Relaxed surfaces of InAl3As4 (R3m)

Miller indices refer to the conventional cell with roughly a = 4.1 Å, c = 39.9 Å. A slab's termination, or an adsorbate's site, needn't be the most stable one. Unless it was free, the lattice is the bulk crystal's, which may come from another functional.

A (11-20) slab (15 Al, 20 As and 5 In atoms), relaxed in r2SCAN+rVV10:
40
Lattice="7.0588 0 0 2.3529 13.3431 0 0 0 22.4908" pbc="T T F"
As 6.942 12.32 6.688
As 7.034 2.686 6.999
As 4.672 9.107 7.029
As 2.327 5.882 7.054
In 6.789 0.124 7.423
Al 6.809 10.082 7.627
Al 2.111 3.575 7.713
Al 4.456 6.814 7.726
In 6.007 13.199 9.019
Al 3.635 9.81 9.148
As 3.601 12.254 9.121
As 3.67 2.497 9.226
Al 6.019 3.299 9.159
Al 1.284 6.582 9.171
As 8.33 9.052 9.23
As 6.004 5.761 9.256
As 7.151 2.549 11.245
Al 2.463 3.295 11.245
As 2.428 5.788 11.245
Al 4.787 6.589 11.245
As 4.763 9.066 11.245
Al 7.132 9.846 11.245
As 7.098 12.296 11.245
In 2.466 13.249 11.245
As 6.004 5.761 13.234
As 3.67 2.497 13.265
Al 6.019 3.299 13.332
Al 1.284 6.582 13.32
As 8.33 9.052 13.261
Al 3.635 9.81 13.343
As 3.601 12.254 13.37
In 6.007 13.199 13.472
Al 2.111 3.575 14.778
Al 4.456 6.814 14.764
Al 6.809 10.082 14.863
In 6.789 0.124 15.068
As 2.327 5.882 15.437
As 7.034 2.686 15.492
As 4.672 9.107 15.462
As 6.942 12.32 15.803

A (1 0 -1 16) slab (15 Al, 20 As and 5 In atoms), relaxed in r2SCAN+rVV10 with the first 8 atoms held:
40
Lattice="4.0754 0 0 0 23.073 0 0 0 22.7599" pbc="T T F"
As 0 7.271 11.252
Al 2.038 8.679 11.301
As 0 12.979 11.337
In 2.038 2.873 11.354
Al 2.038 14.395 11.374
As 0 18.695 11.411
As 0 1.322 11.508
Al 2.038 20.107 11.453
As 0 1.443 7.028
As 0 18.137 7.024
As 0 7.175 7.126
As 0 12.9 7.164
Al 2.038 2.572 7.726
In 2.038 19.538 7.673
Al 2.038 8.323 7.792
Al 2.038 14.034 7.845
As 2.038 4.464 9.238
Al 0 5.868 9.206
In 0 23.062 9.239
As 2.038 10.194 9.324
Al 0 11.606 9.258
Al 0 17.262 9.336
As 2.038 15.87 9.428
As 2.038 21.455 9.395
As 2.038 10.193 13.243
Al 0 11.583 13.369
As 2.038 15.846 13.384
Al 0 17.258 13.45
As 2.038 21.591 13.436
Al 0 23.001 13.55
As 2.038 4.317 13.56
In 0 5.934 13.592
Al 2.038 13.944 14.884
Al 2.038 19.677 14.926
Al 2.038 2.377 14.982
In 2.038 8.453 15.166
As 0 12.783 15.52
As 0 1.218 15.634
As 0 18.52 15.565
As 0 7.124 15.974

A (11-23) slab (18 Al, 24 As and 6 In atoms), relaxed in r2SCAN+rVV10 with the first 18 atoms held:
48
Lattice="7.0588 0 0 -1.1765 13.4978 0 0 0 26.2718" pbc="T T F"
As 3.529 11.86 11.044
In 5.882 12.871 11.199
As 0 1.97 11.595
Al 2.353 2.736 11.712
As 2.353 5.165 12.083
Al 4.706 5.945 12.202
As 4.706 8.373 12.573
Al 0 9.146 12.691
As 0 11.553 13.059
In 2.353 12.563 13.213
As 3.529 1.662 13.61
Al 5.882 2.428 13.727
As 5.882 4.857 14.097
Al 1.176 5.637 14.217
As 1.176 8.065 14.587
Al 3.529 8.838 14.706
As 3.529 11.245 15.073
In 5.882 12.256 15.227
As -0.157 2.708 7.454
In 6.281 0.168 7.781
As 2.219 5.85 7.953
Al 1.987 3.463 8.283
As 4.535 9.065 8.395
Al 4.343 6.68 8.75
As 0.029 12.186 8.772
In 2.532 13.082 8.93
Al -0.375 9.821 9.143
As 3.538 2.183 9.623
Al 5.874 3.042 9.663
As 5.913 5.453 10.116
Al 1.203 6.248 10.162
As 1.209 8.684 10.578
Al 3.584 9.458 10.651
As 0.06 1.362 15.591
Al 2.433 2.068 15.812
As 2.431 4.536 16.058
Al 4.773 5.314 16.263
As 4.86 7.731 16.454
Al 0.075 8.677 16.76
Al 5.616 2.217 17.312
As -0.278 11.03 17.41
In 2.685 12.072 17.469
Al 0.977 5.509 17.741
As 3.49 1.175 17.844
Al 3.494 8.719 18.159
As 5.898 4.428 18.261
As 1.295 7.724 18.707
As 4.658 10.794 18.919

A (01-12) slab (18 Al, 24 As and 6 In atoms), relaxed in r2SCAN+rVV10 with the first 16 atoms held:
48
Lattice="8.1508 0 0 0 13.5489 0 0 0 23.4717" pbc="T T F"
Al 2.038 5.514 10.646
Al 6.113 5.514 10.646
In 0 12.312 10.65
In 4.075 12.312 10.65
As 0 1.35 11.106
As 4.075 1.35 11.106
As 2.038 7.932 11.072
As 6.113 7.932 11.072
Al 2.038 1.908 12.399
Al 6.113 1.908 12.399
Al 0 8.499 12.367
Al 4.075 8.499 12.367
As 2.038 4.328 12.826
As 6.113 4.328 12.826
As 0 10.896 12.79
As 4.075 10.896 12.79
As 8.118 8.73 7.438
In 1.37 13.296 7.401
As 2.069 2.21 7.466
As 6.081 2.196 7.5
As 4.117 8.72 7.469
In 6.725 13.271 7.46
Al 3.335 6.541 7.886
Al 0.759 6.556 7.863
Al 0.014 2.504 8.822
Al 6.129 9.043 8.811
Al 2.031 9.126 8.773
Al 4.061 2.428 8.85
As 2.067 11.546 9.235
As 6.083 11.489 9.254
As 4.101 4.852 9.448
As 8.125 4.889 9.446
Al 4.131 4.732 14.133
Al 8.081 4.872 14.168
In 6.081 11.376 14.303
In 2.082 11.554 14.305
As 6.124 0.479 14.491
As 4.062 7.163 14.483
As 2.04 0.756 14.672
As 8.141 7.406 14.659
Al 8.013 1.709 15.347
Al 4.226 1.674 15.371
Al 2.165 8.332 15.406
Al 5.959 8.292 15.452
As 7.385 3.794 16.348
As 4.84 3.769 16.354
As 2.8 10.32 16.614
As 5.319 10.289 16.646
